Relaxed point defects in GeMg6O8 (Fm-3m)

Each is one defect in a periodic cell, named by the atoms that it adds and removes. Nearby atoms may have rearranged, and its site needn't be the most stable one. Unless it was free, the lattice is the bulk crystal's, which may come from another functional.

One O vacancy (Ge6Mg36O47, charge +2), loosely relaxed in r2SCAN:
89
Lattice="8.3862 4.1931 -4.1931 4.1931 -8.3862 -4.1931 -4.1931 -4.1931 -8.3862" pbc="T T T"
Mg 6.226 -8.393 -14.652
O 6.315 -6.318 -14.705
Mg 2.072 -10.262 -12.582
Ge 4.203 -8.369 -12.579
O 6.115 -8.401 -12.593
O 2.275 -8.324 -12.578
O 4.206 -6.467 -12.583
Mg 2.099 -6.269 -12.575
Mg 6.297 -6.314 -12.58
O 8.414 -6.128 -12.589
O 6.478 -4.262 -12.593
Ge 8.399 -4.218 -12.587
Mg 6.265 -2.322 -12.583
O 4.269 -1.841 -12.58
O 4.185 -8.391 -10.676
O -0.036 -4.19 -10.67
O 8.372 -4.197 -10.678
O 4.272 -0.005 -10.739
Mg 0.012 -10.478 -10.469
O 2.096 -10.529 -10.529
Mg 2.111 -8.347 -10.468
Mg 0.006 -6.28 -10.485
O 2.096 -6.275 -10.474
Mg 4.2 -6.285 -10.489
O 6.297 -6.299 -10.496
Mg 8.383 -6.31 -10.495
Mg 2.096 -4.195 -10.481
Mg 6.297 -4.229 -10.468
Mg 10.426 -4.188 -10.509
O 2.11 -2.083 -10.499
Mg 4.197 -2.118 -10.466
O 6.287 -2.05 -10.533
O 0.008 -8.392 -10.305
O 4.206 -4.188 -10.306
Mg 6.268 0.001 -10.263
O 1.927 -8.386 -8.389
O -0.031 -6.481 -8.391
O 8.365 -6.477 -8.386
Mg 2.098 -6.281 -8.394
Mg 6.293 -6.277 -8.424
O 4.201 -6.109 -8.385
O 2.28 -4.194 -8.39
Ge 4.198 -4.193 -8.392
O 6.119 -4.195 -8.389
O 10.565 -4.195 -8.389
Ge 12.363 -4.188 -8.39
O 4.206 -2.277 -8.396
Mg 2.095 -2.102 -8.388
Mg 6.298 -2.115 -8.354
Mg 10.428 -2.074 -8.395
O -0.037 -1.918 -8.393
O 8.373 -1.902 -8.388
O 6.477 0.009 -8.322
O 4.202 -4.199 -6.476
O 8.414 0.004 -6.457
Mg -0.009 -6.283 -6.302
O 2.107 -6.302 -6.28
Mg 4.198 -6.273 -6.311
Mg 2.099 -4.189 -6.303
Mg 6.294 -4.159 -6.307
Mg 0.008 -2.099 -6.304
O 2.098 -2.109 -6.308
Mg 4.201 -2.094 -6.298
O 6.298 -2.087 -6.284
Mg 8.384 -2.089 -6.274
Mg 2.099 -0.008 -6.313
Mg 6.298 -0.002 -6.27
O 6.314 2.123 -6.264
O 6.28 -6.336 -6.247
O -0.029 -4.195 -6.104
O 8.365 -4.197 -6.106
O 4.207 -0.001 -6.121
O 4.267 -8.391 -6.042
O 2.271 -0.005 -4.258
O 4.266 -6.536 -4.194
Ge 0.012 -4.186 -4.174
O 1.926 -4.194 -4.198
O 0.008 -2.275 -4.191
Mg -2.076 -2.08 -4.166
Mg 2.11 -2.115 -4.236
O 4.185 -1.907 -4.192
Ge 4.198 -0.003 -4.219
O 6.11 0.01 -4.183
Mg 6.228 2.068 -4.189
Mg 2.071 0 -2.321
Mg 2.116 -4.223 -2.117
Mg 0.011 -2.116 -2.106
O 2.096 -2.053 -2.052
Mg 4.181 2.087 -2.091

One Mg vacancy (Ge6Mg35O48, charge -2), loosely relaxed in r2SCAN:
89
Lattice="8.3862 4.1931 -4.1931 4.1931 -8.3862 -4.1931 -4.1931 -4.1931 -8.3862" pbc="T T T"
Mg 4.193 -10.47 -14.669
Mg 6.379 -8.308 -14.674
O 6.151 -6.289 -14.682
Mg 6.382 -6.297 -12.663
Mg 10.396 -6.297 -12.651
Ge 0 -12.561 -12.566
O 2.265 -8.389 -12.581
Ge 4.194 -8.387 -12.583
O 6.123 -8.384 -12.585
O 4.179 -6.478 -12.573
Mg 2.097 -6.301 -12.571
O 6.461 -4.186 -12.575
Ge 8.384 -4.214 -12.591
O 4.196 -1.945 -12.623
Mg 2.008 -10.478 -12.505
O 8.385 -6.077 -12.454
O 4.21 -8.376 -10.675
O 0 -4.188 -10.668
O 4.192 -0.133 -10.703
O 8.388 -4.152 -10.629
O 2.237 -10.484 -10.485
Mg -2.01 -8.456 -10.494
Mg 2.008 -8.464 -10.493
Mg 6.292 -8.376 -10.498
O 2.101 -6.27 -10.488
Mg 4.192 -6.303 -10.499
O 6.284 -6.292 -10.468
Mg 8.392 -6.251 -10.468
Mg 2.097 -4.193 -10.487
Mg 6.306 -4.2 -10.502
O 2.091 -2.116 -10.485
Mg 4.199 -2.118 -10.525
O 6.284 -2.112 -10.481
Mg 6.203 0.069 -10.479
Mg -0.005 -6.266 -10.449
O 0.003 -8.252 -10.263
O 4.195 -4.198 -10.306
O 1.921 -8.377 -8.384
O 8.388 -6.469 -8.388
O 0.001 -6.443 -8.352
Mg -2.095 -6.29 -8.389
Mg 2.083 -6.305 -8.396
Mg 6.291 -6.29 -8.391
O 4.194 -6.108 -8.393
O -2.27 -4.201 -8.399
O 2.28 -4.19 -8.39
Ge 4.192 -4.196 -8.393
O 6.104 -4.193 -8.386
O 10.656 -4.202 -8.396
O 4.192 -2.285 -8.393
Mg 2.099 -2.085 -8.401
Mg 6.291 -2.086 -8.408
O 0.016 -1.909 -8.402
O 8.371 -1.908 -8.392
O 6.457 0.001 -8.391
O 4.195 -4.194 -6.481
O 8.371 0.002 -6.484
Mg 2.097 -8.387 -6.293
Mg 0 -6.278 -6.282
O 2.101 -6.286 -6.31
Mg 4.187 -6.327 -6.314
O 6.294 -6.288 -6.314
Mg 2.096 -4.214 -6.284
Mg 6.288 -4.205 -6.282
Mg 0.014 -2.096 -6.295
O 2.113 -2.099 -6.292
Mg 4.194 -2.096 -6.295
O 6.276 -2.096 -6.293
Mg 8.375 -2.096 -6.293
Mg 6.291 0.019 -6.304
O 6.286 2.091 -6.278
O 4.194 -8.426 -6.144
O 0.016 -4.194 -6.105
O 8.371 -4.204 -6.106
O 4.192 0.002 -6.105
O 4.196 -6.506 -4.329
Ge 0.001 -4.195 -4.198
O 1.931 -4.193 -4.196
O 0.016 -2.287 -4.196
Mg 2.096 -2.106 -4.178
O 4.196 -1.908 -4.197
O 2.283 0 -4.201
Ge 4.195 0.004 -4.193
O 6.107 -0.004 -4.198
Mg 6.306 2.112 -4.191
Mg 2.184 -6.281 -4.129
Mg 0 -2.109 -2.112
O 2.102 -2.082 -2.105
Mg 2.083 0.005 -2.085

One Ge vacancy (Ge5Mg36O48, charge -4), relaxed in r2SCAN:
89
Lattice="8.3862 4.1931 -4.1931 4.1931 -8.3862 -4.1931 -4.1931 -4.1931 -8.3862" pbc="T T T"
Mg 6.396 -8.384 -14.793
O 6.275 -6.281 -14.663
Mg 1.989 -10.599 -12.577
O 2.291 -8.361 -12.571
Ge 4.193 -8.389 -12.583
O 6.095 -8.377 -12.555
O 4.198 -6.46 -12.575
Mg 6.326 -6.307 -12.605
O 8.391 -6.099 -12.559
O 6.479 -4.212 -12.584
O 4.189 -2.206 -12.581
Mg 6.184 -1.996 -12.58
O 4.188 -8.381 -10.654
O 0.018 -4.197 -10.683
O 8.367 -4.187 -10.673
Mg 0 -10.587 -10.587
Mg 4.195 -1.982 -10.598
Mg 6.184 -0.002 -10.585
O 2.111 -10.47 -10.474
Mg 2.06 -8.411 -10.501
O 2.1 -6.286 -10.487
Mg 4.193 -6.291 -10.484
O 6.286 -6.293 -10.479
Mg 8.408 -6.252 -10.459
Mg 2.118 -4.171 -10.506
Mg 6.27 -4.171 -10.514
O 2.079 -2.111 -10.47
O 6.297 -2.112 -10.469
Mg -0.023 -6.266 -10.446
O 4.189 0 -10.374
O -0.006 -8.366 -10.293
O 4.192 -4.207 -10.291
Ge 0 -8.386 -8.386
O 1.907 -8.39 -8.405
O 0.019 -6.479 -8.381
O 8.368 -6.489 -8.391
Mg 2.115 -6.32 -8.364
Mg 6.268 -6.312 -8.365
O 4.194 -6.097 -8.401
O -1.987 -4.196 -8.385
O 2.273 -4.192 -8.388
Ge 4.193 -4.193 -8.387
O 6.113 -4.194 -8.386
O 10.373 -4.191 -8.39
O 4.192 -2.29 -8.374
Mg 2.118 -2.075 -8.41
Mg 6.27 -2.067 -8.41
O 0.018 -1.898 -8.384
O 8.367 -1.908 -8.393
O 6.479 0.003 -8.369
O 4.194 -4.18 -6.484
O 8.391 -0.021 -6.482
O 4.196 -8.387 -6.4
Mg -0.001 -6.29 -6.291
O 2.088 -6.275 -6.305
O 6.307 -6.276 -6.305
Mg 2.115 -4.216 -6.261
Mg 6.268 -4.215 -6.268
Mg -0.023 -2.134 -6.316
O 2.1 -2.094 -6.295
Mg 4.193 -2.096 -6.29
O 6.286 -2.101 -6.288
Mg 8.408 -2.121 -6.329
Mg 2.096 0 -6.291
Mg 6.326 0.024 -6.274
O 6.275 2.083 -6.3
Mg 2.201 -8.386 -6.189
Mg 4.191 -6.405 -6.176
O 0.019 -4.199 -6.102
O 8.367 -4.19 -6.092
O 4.197 -0.005 -6.12
Mg 2.201 -6.391 -4.195
O 4.197 -6.181 -4.193
Ge 0 -4.194 -4.195
O 1.907 -4.175 -4.191
O -0.005 -2.288 -4.215
Mg -2.097 -2.097 -4.194
Mg 2.06 -2.08 -4.169
Mg 6.289 -2.097 -4.194
O 4.188 -1.926 -4.199
O 2.291 -0.009 -4.22
Ge 4.193 0.002 -4.192
O 6.095 -0.026 -4.203
Mg 6.396 2.212 -4.197
Mg 2.096 -4.194 -2.098
O 2.111 -2.106 -2.111
Mg 4.193 2.096 -2.098
Mg 0 -1.993 -1.994
Mg 1.989 -0.003 -1.982

One interstitial O atom (Ge6Mg36O49, charge -2), loosely relaxed in r2SCAN:
91
Lattice="8.3862 4.1931 -4.1931 4.1931 -8.3862 -4.1931 -4.1931 -4.1931 -8.3862" pbc="T T T"
Mg 6.297 -8.394 -14.719
O 6.302 -6.28 -14.688
Mg 2.091 -10.502 -12.562
O 2.333 -8.389 -12.584
Ge 4.207 -8.399 -12.597
O 6.113 -8.404 -12.6
O 4.205 -6.476 -12.604
Mg 6.299 -6.296 -12.606
Mg 10.45 -6.266 -12.576
O 8.384 -6.116 -12.583
O 6.477 -4.2 -12.587
O 4.19 -2.006 -12.583
Ge 4.21 -0.128 -12.569
O 4.208 -8.4 -10.676
O -0.029 -4.189 -10.664
O 8.397 -4.194 -10.675
O 4.187 -0.104 -10.617
Mg 0.015 -10.49 -10.505
O 2.092 -10.482 -10.481
Mg 2.093 -8.392 -10.497
Mg -0.005 -6.306 -10.493
O 2.092 -6.3 -10.515
Mg 4.192 -6.31 -10.526
O 6.293 -6.309 -10.52
Mg 8.374 -6.285 -10.486
Mg 2.065 -4.206 -10.509
Mg 6.318 -4.198 -10.523
O 2.063 -2.12 -10.511
Mg 4.183 -2.12 -10.51
O 6.296 -2.121 -10.509
Mg 6.261 -0.026 -10.503
O 4.195 -4.205 -10.41
O 0.016 -8.381 -10.258
O 4.198 -6.11 -8.478
O 2.28 -4.2 -8.466
Ge 4.202 -4.191 -8.532
O 6.165 -4.209 -8.508
O 4.187 -2.24 -8.497
Ge 0.018 -8.379 -8.385
O 1.927 -8.38 -8.38
O 0.017 -6.468 -8.381
O 8.352 -6.48 -8.392
Mg -2.063 -6.314 -8.392
Mg 2.129 -6.269 -8.363
Mg 6.24 -6.293 -8.393
O -2.215 -4.298 -8.389
O 10.669 -4.258 -8.383
Mg 2.102 -2.143 -8.4
Mg 6.26 -2.125 -8.419
O 0.007 -1.934 -8.392
O 8.313 -1.909 -8.377
O 6.36 0.003 -8.38
Ge 8.231 0.012 -8.366
O 4.319 -4.09 -6.769
O 8.26 -0.004 -6.401
Mg 2.128 -8.358 -6.261
Mg 0.027 -6.255 -6.259
O 2.088 -6.297 -6.297
O 6.276 -6.28 -6.28
Mg 8.368 -6.296 -6.292
Mg 6.284 -4.186 -6.315
Mg -0.004 -2.133 -6.279
O 2.103 -2.112 -6.282
Mg 4.195 -2.134 -6.294
O 6.272 -2.105 -6.295
Mg 8.382 -2.09 -6.328
Mg 2.092 -0.017 -6.299
Mg 6.236 -0.012 -6.276
O 6.246 2.09 -6.281
Mg 8.354 2.066 -6.303
O 4.194 -8.455 -6.099
O -0.068 -4.185 -6.095
Mg 2.308 -4.189 -6.061
O 8.393 -4.201 -6.131
O 4.165 -0.004 -6.119
Mg 4.2 -6.044 -6.042
O 3.691 -4.659 -4.681
Mg 2.322 -6.053 -4.183
O -0.116 -2.219 -4.185
Mg 2.072 -2.116 -4.172
Mg 6.265 -2.122 -4.213
O 4.18 -1.871 -4.186
O 2.243 -0.001 -4.195
Ge 4.159 -0.002 -4.194
O 6.079 0 -4.196
Mg 6.259 2.08 -4.204
O 4.317 -6.749 -4.077
O 1.61 -4.071 -4.057
Mg 2.089 -4.182 -2.108
O 2.093 -2.107 -2.091
Mg 2.05 -0.005 -2.087

One interstitial O atom (Ge6Mg36O49, charge -1, atomic moments summing to 0.9 μB), loosely relaxed in r2SCAN:
91
Lattice="8.3862 4.1931 -4.1931 4.1931 -8.3862 -4.1931 -4.1931 -4.1931 -8.3862" pbc="T T T"
Mg 6.289 -8.376 -14.713
O 6.297 -6.293 -14.651
Mg 8.387 -6.295 -14.673
Mg 6.2 -4.194 -14.547
Mg 2.113 -10.504 -12.59
O 2.297 -8.407 -12.598
Ge 4.201 -8.412 -12.592
O 6.112 -8.406 -12.59
O 4.201 -6.498 -12.59
Mg 6.304 -6.331 -12.578
Mg 10.456 -6.275 -12.57
O 8.382 -6.108 -12.576
O 6.47 -4.199 -12.558
O 4.194 -1.918 -12.586
O 4.195 -8.406 -10.678
O 8.395 -4.198 -10.671
O 4.194 -0.018 -10.661
O 0 -4.189 -10.648
O 2.093 -10.488 -10.485
Mg 2.087 -8.4 -10.503
Mg -0.002 -6.294 -10.476
O 2.102 -6.31 -10.498
Mg 4.203 -6.324 -10.515
O 6.298 -6.325 -10.509
Mg 8.38 -6.297 -10.479
Mg 2.092 -4.206 -10.503
Mg 6.314 -4.205 -10.524
Mg 0.011 -2.121 -10.482
O 2.099 -2.105 -10.501
Mg 4.195 -2.095 -10.512
O 6.292 -2.094 -10.504
Mg 6.279 -0.005 -10.488
O 4.203 -4.212 -10.38
Mg 8.389 -2.109 -10.444
O -0.012 -8.39 -10.278
O 4.206 -6.14 -8.462
Ge 4.25 -4.215 -8.499
O 6.19 -4.216 -8.518
O 4.197 -2.294 -8.455
Ge 0.01 -8.381 -8.381
O 1.918 -8.391 -8.393
O 0.011 -6.469 -8.38
O 8.379 -6.479 -8.388
Mg -2.078 -6.268 -8.38
Mg 2.124 -6.315 -8.403
Mg 6.283 -6.316 -8.407
O -2.261 -4.213 -8.385
O 2.309 -4.211 -8.428
O 10.673 -4.185 -8.391
Mg 2.127 -2.096 -8.407
Mg 6.252 -2.12 -8.397
O 0.013 -1.937 -8.389
O 8.31 -1.923 -8.373
O 6.387 -0.002 -8.382
Ge 8.262 -0.006 -8.314
O 4.424 -4.228 -6.707
Mg 2.056 -4.207 -6.386
Mg 6.372 -4.215 -6.365
O 8.215 -0.003 -6.358
Mg 2.1 -8.368 -6.271
O 2.088 -6.295 -6.318
O 6.314 -6.308 -6.304
Mg 4.204 -6.208 -6.259
Mg -0.002 -2.101 -6.258
O 2.082 -2.118 -6.317
O 6.278 -2.129 -6.289
Mg 8.381 -2.092 -6.305
Mg 2.107 -0.047 -6.281
Mg 6.215 -0.023 -6.264
O 6.257 2.11 -6.284
Mg 8.365 2.092 -6.298
Mg 4.183 -2.254 -6.218
O 4.192 -8.382 -6.112
O -0.012 -4.197 -6.065
O 8.408 -4.208 -6.125
O 4.175 -0.022 -6.101
O 3.349 -4.212 -4.915
O 4.247 -6.531 -4.169
Mg 2.221 -6.082 -4.208
O -0.082 -2.273 -4.177
Mg 2.171 -2.265 -4.189
Mg 6.295 -2.11 -4.204
O 4.227 -1.874 -4.155
O 2.274 -0.029 -4.194
Ge 4.181 -0.004 -4.185
O 6.098 0.01 -4.181
Mg 6.286 2.097 -4.204
Ge 8.389 4.181 -4.199
O 1.64 -4.181 -3.857
O 2.095 -2.099 -2.062
Mg 2.08 -0.018 -2.117

One interstitial Mg atom (Ge6Mg37O48, charge +1, atomic moments summing to 0.7 μB), loosely relaxed in r2SCAN:
91
Lattice="8.3862 4.1931 -4.1931 4.1931 -8.3862 -4.1931 -4.1931 -4.1931 -8.3862" pbc="T T T"
Mg 6.287 -8.393 -14.671
O 6.285 -6.296 -14.675
Mg 8.387 -6.339 -14.631
Mg 6.245 -4.195 -14.632
Mg 2.143 -10.532 -12.583
O 2.128 -8.389 -12.581
Ge 4.211 -8.388 -12.583
O 6.12 -8.388 -12.581
O 4.181 -6.476 -12.58
Mg 6.288 -6.298 -12.578
Mg 2.145 -6.245 -12.582
O 8.387 -6.108 -12.594
O 6.475 -4.198 -12.595
Ge 8.386 -4.196 -12.563
Mg 6.283 -2.096 -12.577
O 4.192 -1.928 -12.582
Ge 4.192 -0.021 -12.58
O 4.181 -8.385 -10.67
O 0.005 -4.206 -10.671
O 8.385 -4.195 -10.655
O 4.193 0.011 -10.669
O 2.105 -10.489 -10.481
O 0.001 -8.39 -10.455
Mg 6.289 -8.384 -10.491
O 2.101 -6.287 -10.48
Mg 4.198 -6.284 -10.481
O 6.292 -6.293 -10.486
Mg 8.388 -6.288 -10.481
Mg 2.107 -4.191 -10.483
Mg 6.291 -4.194 -10.486
Mg 10.476 -4.2 -10.487
O 2.099 -2.099 -10.484
Mg 4.196 -2.102 -10.489
O 6.292 -2.097 -10.485
Mg 8.385 -2.106 -10.49
Mg 6.293 -0.005 -10.48
Mg 2.144 -8.388 -10.438
Mg 0.002 -6.244 -10.439
O 4.198 -4.195 -10.315
O 1.913 -8.389 -8.401
O -0.001 -6.476 -8.401
O 8.392 -6.462 -8.388
Mg 2.099 -6.291 -8.389
Mg 6.3 -6.295 -8.394
O 4.198 -6.107 -8.377
O -2.281 -4.182 -8.388
O 2.284 -4.193 -8.376
Ge 4.198 -4.193 -8.408
O 6.109 -4.193 -8.376
O 10.667 -4.182 -8.386
O 4.195 -2.282 -8.377
Mg 2.095 -2.092 -8.393
Mg 6.294 -2.092 -8.393
Mg 10.438 -2.145 -8.389
O -0.013 -1.915 -8.391
O 8.401 -1.914 -8.391
O 6.463 -0.002 -8.39
Ge 8.373 -0.003 -8.388
Mg 6.294 2.089 -8.385
O 8.401 0 -6.476
O 2.096 -6.297 -6.298
Mg 4.195 -6.339 -6.339
O 6.294 -6.297 -6.298
Mg 2.053 -4.196 -6.339
O 4.195 -4.193 -6.322
Mg 6.338 -4.195 -6.339
Mg 0.002 -2.098 -6.292
O 2.092 -2.094 -6.297
Mg 4.196 -2.051 -6.34
O 6.298 -2.094 -6.296
Mg 8.388 -2.098 -6.293
Mg 6.295 0.003 -6.299
O 6.291 2.095 -6.294
Mg 8.384 2.098 -6.285
O 4.193 -8.377 -6.108
O 0.015 -4.198 -6.108
O 8.374 -4.197 -6.109
O 4.196 -0.015 -6.109
O 4.194 -6.321 -4.194
O 2.069 -4.194 -4.197
Mg 4.195 -4.195 -4.196
O 0.015 -2.283 -4.193
Mg 2.053 -2.052 -4.195
O 4.195 -2.069 -4.198
O 2.282 -0.015 -4.198
Ge 4.195 0.017 -4.198
O 6.107 -0.014 -4.199
Mg 6.292 2.095 -4.196
O 2.095 -2.093 -2.094
Mg 2.099 -0.002 -2.1
Mg 4.199 2.091 -2.106

One interstitial Ge atom (Ge7Mg36O48, charge +4), loosely relaxed in r2SCAN:
91
Lattice="8.3862 4.1931 -4.1931 4.1931 -8.3862 -4.1931 -4.1931 -4.1931 -8.3862" pbc="T T T"
Mg 6.291 -8.397 -14.691
O 6.274 -6.305 -14.684
Mg 8.376 -6.344 -14.644
Mg 2.128 -10.536 -12.592
O 1.915 -8.4 -12.593
Ge 4.313 -8.399 -12.593
O 6.163 -8.398 -12.591
O 4.158 -6.526 -12.593
Mg 6.292 -6.298 -12.593
Mg 10.461 -6.299 -12.591
O 8.378 -6.074 -12.614
O 6.505 -4.206 -12.619
Mg 6.278 -2.118 -12.595
O 4.18 -1.976 -12.597
Ge 4.185 -0.121 -12.595
Ge 8.378 -4.201 -12.474
O -0.011 -8.4 -10.667
O 4.158 -8.397 -10.717
O -0.012 -4.231 -10.712
O 4.185 0.012 -10.721
O 8.372 -4.199 -10.621
O 2.092 -10.497 -10.492
Mg 2.127 -8.398 -10.455
Mg -0.013 -6.261 -10.455
O 2.088 -6.3 -10.492
Mg 4.181 -6.305 -10.507
O 6.277 -6.303 -10.494
Mg 8.374 -6.292 -10.485
Mg 2.081 -4.207 -10.508
Mg 6.276 -4.205 -10.496
Mg 10.473 -4.202 -10.483
O 2.083 -2.109 -10.495
Mg 4.179 -2.116 -10.507
O 6.276 -2.108 -10.497
Mg 8.371 -2.104 -10.484
Mg 6.267 -0.012 -10.498
O 4.181 -4.209 -10.369
Ge 4.175 -4.207 -8.519
O 1.867 -8.397 -8.424
O -0.013 -6.52 -8.425
O 8.374 -6.427 -8.393
Mg 2.083 -6.302 -8.399
Mg 6.275 -6.29 -8.397
O 4.18 -6.082 -8.373
O -2.325 -4.179 -8.4
O 2.3 -4.207 -8.374
O 6.049 -4.203 -8.371
O 10.696 -4.175 -8.396
O 4.178 -2.335 -8.375
Mg 2.096 -2.111 -8.399
Mg 6.264 -2.112 -8.398
Mg 10.427 -2.149 -8.396
O -0.035 -1.888 -8.399
O 8.397 -1.885 -8.396
O 6.396 -0.012 -8.398
Ge 8.247 -0.011 -8.396
O 8.398 -0.014 -6.524
O 2.079 -6.304 -6.307
Mg 4.18 -6.341 -6.343
O 6.281 -6.306 -6.306
Mg 8.374 -6.29 -6.299
Mg 2.043 -4.205 -6.341
Mg 6.321 -4.204 -6.344
Mg -0.011 -2.109 -6.302
O 2.079 -2.106 -6.305
Mg 4.18 -2.065 -6.345
O 6.281 -2.106 -6.306
Mg 8.375 -2.109 -6.301
Mg 2.097 -0.012 -6.299
Mg 6.265 -0.012 -6.298
Mg 10.428 -0.013 -6.261
O 6.277 2.086 -6.303
Mg 8.373 2.075 -6.303
O 4.181 -8.37 -6.085
O 0.012 -4.205 -6.08
O 4.18 -4.206 -6.13
O 8.351 -4.204 -6.079
O 4.179 -0.035 -6.074
O 4.182 -6.143 -4.204
O 2.256 -4.207 -4.204
Ge 4.182 -4.205 -4.205
O 0.012 -2.329 -4.204
O 4.18 -2.273 -4.207
Mg 2.043 -2.068 -4.205
Mg 6.321 -2.068 -4.207
O 2.302 -0.036 -4.204
O 6.052 -0.041 -4.208
Ge 4.179 0.106 -4.2
Mg 6.278 2.087 -4.206
O 2.08 -2.105 -2.107
Mg 2.084 -0.012 -2.109

O in place of one Mg atom (Ge6Mg35O49, charge +2), loosely relaxed in r2SCAN:
90
Lattice="8.3862 4.1931 -4.1931 4.1931 -8.3862 -4.1931 -4.1931 -4.1931 -8.3862" pbc="T T T"
Mg 6.156 -8.38 -14.684
O 6.153 -6.305 -14.668
O 8.386 -6.79 -14.163
O 8.384 -6.466 -12.786
Mg 2.005 -10.454 -12.557
O 2.238 -8.395 -12.582
Ge 4.142 -8.404 -12.57
O 6.069 -8.377 -12.597
O 4.139 -6.485 -12.579
Mg 6.157 -6.282 -12.592
O 6.503 -4.236 -12.591
O 4.19 -1.835 -12.5
O 8.384 -4.287 -10.764
O 4.183 -8.396 -10.666
O -0.002 -4.185 -10.666
O 2.224 -10.493 -10.48
Mg -2.018 -8.422 -10.515
Mg 2.006 -8.417 -10.524
O 2.079 -6.293 -10.475
Mg 4.161 -6.32 -10.475
O 6.315 -6.304 -10.519
Mg -0.005 -6.243 -10.493
Mg 2.084 -4.213 -10.482
Mg 6.295 -4.233 -10.486
Mg 4.194 -2.258 -10.489
Mg -0.033 -2.113 -10.465
O 2.128 -2.069 -10.478
O 6.276 -2.085 -10.493
Mg 8.386 -6.304 -10.353
O -0.013 -8.267 -10.278
O 4.198 -4.236 -10.323
O 4.193 0.262 -10.159
Ge -0.012 -8.233 -8.452
O 1.857 -8.441 -8.415
O 8.393 -6.462 -8.36
Mg -2.107 -6.26 -8.382
Mg 2.105 -6.264 -8.404
Mg 6.278 -6.298 -8.382
O 4.19 -6.124 -8.405
O 2.293 -4.19 -8.401
Ge 4.204 -4.209 -8.396
O 6.115 -4.204 -8.409
O 4.2 -2.29 -8.422
Mg 2.112 -2.093 -8.397
Mg 6.273 -2.101 -8.395
O -0.011 -1.924 -8.387
O 8.39 -1.922 -8.387
O 6.503 0.01 -8.405
O -0.011 -6.391 -8.34
O -2.345 -4.179 -8.33
O 10.705 -4.192 -8.339
O 4.191 -4.198 -6.493
O 8.39 -0.01 -6.473
Mg 4.19 -6.286 -6.352
Mg 2.08 -8.402 -6.339
Mg 0.026 -6.277 -6.265
O 2.089 -6.329 -6.311
O 6.273 -6.313 -6.296
Mg -1.968 -4.177 -6.306
Mg 2.125 -4.2 -6.301
Mg 6.26 -4.21 -6.297
Mg 0.085 -2.091 -6.304
O 2.122 -2.092 -6.307
Mg 4.194 -2.092 -6.301
O 6.265 -2.092 -6.305
Mg 8.296 -2.1 -6.295
Mg 2.111 0.002 -6.304
Mg 6.274 -0.002 -6.296
O 6.282 2.097 -6.309
O 4.181 -8.444 -6.212
O 0.049 -4.198 -6.106
O 8.333 -4.204 -6.103
O 4.201 0.024 -6.116
Ge 4.181 -8.346 -4.38
O 4.181 -6.519 -4.322
Mg 2.176 -6.268 -4.165
Ge 0.045 -4.205 -4.191
O 1.946 -4.204 -4.192
O 0.051 -2.29 -4.2
Mg -1.971 -2.084 -4.217
Mg 2.127 -2.096 -4.199
Mg 6.26 -2.1 -4.188
O 4.193 -1.904 -4.195
O 2.289 0.006 -4.209
Ge 4.198 -0.002 -4.198
O 6.109 0.014 -4.191
Mg 6.291 2.091 -4.166
Mg 0.026 -2.137 -2.123
O 2.088 -2.082 -2.071
Mg 2.108 0.005 -2.143

O in place of one Mg atom (Ge6Mg35O49, charge -2), loosely relaxed in r2SCAN:
90
Lattice="8.3862 4.1931 -4.1931 4.1931 -8.3862 -4.1931 -4.1931 -4.1931 -8.3862" pbc="T T T"
Mg 4.196 -10.453 -14.667
O 6.109 -6.259 -14.695
Mg 6.407 -8.265 -14.626
O 8.374 -7.636 -13.912
Mg 6.41 -6.308 -12.682
Mg 10.297 -6.344 -12.711
O 2.253 -8.38 -12.585
Ge 4.18 -8.379 -12.578
O 6.078 -8.386 -12.564
O 4.164 -6.47 -12.573
Mg 2.091 -6.293 -12.572
O 6.451 -4.157 -12.572
O 4.193 -1.931 -12.644
Mg 2.019 -10.466 -12.511
O 8.362 -6.004 -12.371
O 4.212 -0.313 -10.809
O 4.198 -8.365 -10.666
O -0.002 -4.18 -10.672
O 8.385 -4.113 -10.608
O 2.267 -10.465 -10.512
Mg 2.006 -8.458 -10.489
Mg -2.022 -8.446 -10.491
Mg 6.289 -8.361 -10.498
Mg -0.009 -6.262 -10.461
O 2.092 -6.265 -10.487
Mg 4.193 -6.303 -10.505
O 6.281 -6.284 -10.454
Mg 2.078 -4.199 -10.483
Mg 6.318 -4.203 -10.502
Mg 4.2 -2.233 -10.538
O 2.099 -2.119 -10.49
O 6.28 -2.108 -10.486
Mg 6.216 0.087 -10.466
Mg 8.388 -6.228 -10.43
O -0.008 -8.242 -10.259
O 4.191 -4.223 -10.309
Ge -0.01 -8.366 -8.39
O 1.911 -8.362 -8.39
O 8.387 -6.46 -8.376
O -0.005 -6.419 -8.355
Mg -2.097 -6.274 -8.397
Mg 2.082 -6.296 -8.397
Mg 6.284 -6.285 -8.389
O 4.189 -6.102 -8.394
O -2.281 -4.187 -8.423
O 2.279 -4.187 -8.394
Ge 4.19 -4.194 -8.387
O 6.101 -4.19 -8.389
O 10.676 -4.187 -8.405
O 4.192 -2.29 -8.408
Mg 2.095 -2.076 -8.407
Mg 6.291 -2.078 -8.413
O 0.008 -1.906 -8.407
O 8.374 -1.899 -8.399
O 6.494 -0.004 -8.379
O 4.193 -4.185 -6.479
O 8.374 0.022 -6.479
Mg 2.075 -8.383 -6.324
Mg -0.001 -6.264 -6.279
O 2.106 -6.276 -6.31
Mg 4.183 -6.296 -6.328
O 6.288 -6.283 -6.316
Mg 2.092 -4.201 -6.289
Mg 6.287 -4.196 -6.286
Mg 0.022 -2.08 -6.286
O 2.116 -2.088 -6.3
Mg 4.192 -2.082 -6.304
O 6.268 -2.088 -6.297
Mg 8.357 -2.083 -6.293
Mg 6.294 0.031 -6.303
O 6.279 2.103 -6.275
O 4.19 -8.411 -6.197
O 0.016 -4.192 -6.11
O 8.363 -4.194 -6.106
O 4.195 0.016 -6.105
Ge 4.195 -8.371 -4.303
O 4.195 -6.518 -4.335
Ge 0.01 -4.183 -4.195
O 1.937 -4.187 -4.202
O 0.031 -2.282 -4.204
Mg 2.101 -2.101 -4.187
O 4.195 -1.901 -4.201
O 2.284 0.009 -4.203
Ge 4.195 0.009 -4.2
O 6.105 0.008 -4.194
Mg 6.299 2.128 -4.191
Mg 2.169 -6.271 -4.126
Mg -0.012 -2.105 -2.152
O 2.1 -2.069 -2.112
Mg 2.102 0.012 -2.109
